Relaxed surfaces of CaSb2Te4 (R-3m)

Miller indices refer to the conventional cell with roughly a = 4.3 Å, c = 42.2 Å. A slab's termination, or an adsorbate's site, needn't be the most stable one. Unless it was free, the lattice is the bulk crystal's, which may come from another functional.

A (0001) slab (CaSb2Te4), relaxed in r2SCAN+rVV10:
7
Lattice="4.3409 0 0 -2.1704 3.7593 0 0 0 26.1103" pbc="T T F"
Te 0 0 7.517
Sb 0 2.506 9.156
Te 2.17 1.253 11.159
Ca 0 0 13.055
Te 0 2.506 14.951
Sb 2.17 1.253 16.955
Te 0 0 18.593
